Relaxed crystal structures

FeO(OH) (Cmc21), relaxed in r2SCAN+rVV10:
{"group": "Cmc2_1", "cell": {"a": 3.08, "b": 12.389, "c": 3.815}, "sites": [["Fe", "4a", 0, 0.6755, 0.25], ["O", "4a", 0, 0.2913, 0.2509], ["O", "4a", 0, 0.0722, 0.2484], ["H", "4a", 0, 0.0185, 0.4442]]}

FeO(OH) (R3m), relaxed in r2SCAN+rVV10:
{"group": "R3m", "cell": {"a": 3.034, "c": 13.911}, "sites": [["Fe", "3a", 0, 0, 0], ["O", "3a", 0, 0, 0.3965], ["O", "3a", 0, 0, 0.5849], ["H", "3a", 0, 0, 0.5131]]}

FeCrO2(OH)2 (R3m), relaxed in r2SCAN+rVV10:
{"group": "R3m", "cell": {"a": 3.001, "c": 27.303}, "sites": [["Fe", "3a", 0, 0, 0], ["Cr", "3a", 0, 0, 0.4987], ["O", "3a", 0, 0, 0.1993], ["O", "3a", 0, 0, 0.2923], ["O", "3a", 0, 0, 0.7007], ["O", "3a", 0, 0, 0.7936], ["H", "3a", 0, 0, 0.2549], ["H", "3a", 0, 0, 0.7563]]}

CoFeO2(OH)2 (C2/m), relaxed in r2SCAN+rVV10:
{"group": "C2/m", "cell": {"a": 9.092, "b": 2.913, "c": 5.123, "beta": 102.74}, "sites": [["Fe", "2a", 0, 0, 0], ["Co", "2d", 0, 0.5, 0.5], ["O", "4i", 0.1119, 0, 0.6904], ["O", "4i", 0.6114, 0, 0.2255], ["H", "4i", 0.2309, 0, 0.7126]]}

FeRhO2(OH)2 (R3m), relaxed in r2SCAN+rVV10:
{"group": "R3m", "cell": {"a": 3.071, "c": 27.029}, "sites": [["Fe", "3a", 0, 0, 0], ["Rh", "3a", 0, 0, 0.4973], ["O", "3a", 0, 0, 0.2], ["O", "3a", 0, 0, 0.2931], ["O", "3a", 0, 0, 0.7001], ["O", "3a", 0, 0, 0.7929], ["H", "3a", 0, 0, 0.255], ["H", "3a", 0, 0, 0.7548]]}

CuFe2O4H (R-3m), relaxed in r2SCAN+rVV10:
{"group": "R-3m", "cell": {"a": 3.022, "c": 30.356}, "sites": [["Cu", "3a", 0, 0, 0], ["Fe", "6c", 0, 0, 0.2395], ["O", "6c", 0, 0, 0.0599], ["O", "6c", 0, 0, 0.4605], ["H", "3b", 0, 0, 0.5]]}

Fe(OH)F (R3m), relaxed in r2SCAN+rVV10:
{"group": "R3m", "cell": {"a": 3.235, "c": 13.773}, "sites": [["Fe", "3a", 0, 0, 0], ["F", "3a", 0, 0, 0.4146], ["O", "3a", 0, 0, 0.606], ["H", "3a", 0, 0, 0.5349]]}

FeAlO2(OH)2 (Pmn21), relaxed in r2SCAN+rVV10:
{"group": "Pmn2_1", "cell": {"a": 2.944, "b": 12.317, "c": 3.752}, "sites": [["Fe", "2a", 0, 0.0782, 0.75], ["Al", "2a", 0, 0.4341, 0.2505], ["O", "2a", 0, 0.0422, 0.251], ["O", "2a", 0, 0.8137, 0.2455], ["O", "2a", 0, 0.4603, 0.751], ["O", "2a", 0, 0.6644, 0.748], ["H", "2a", 0, 0.7592, 0.4421], ["H", "2a", 0, 0.7201, 0.94]]}

FeO(OH) (Pnma), relaxed in r2SCAN+rVV10:
{"group": "Pnma", "cell": {"a": 9.929, "b": 2.998, "c": 4.59}, "sites": [["Fe", "4c", 0.1476, 0.25, 0.0463], ["O", "4c", 0.2994, 0.25, 0.7942], ["O", "4c", 0.448, 0.25, 0.2995], ["H", "4c", 0.4174, 0.25, 0.0961]]}
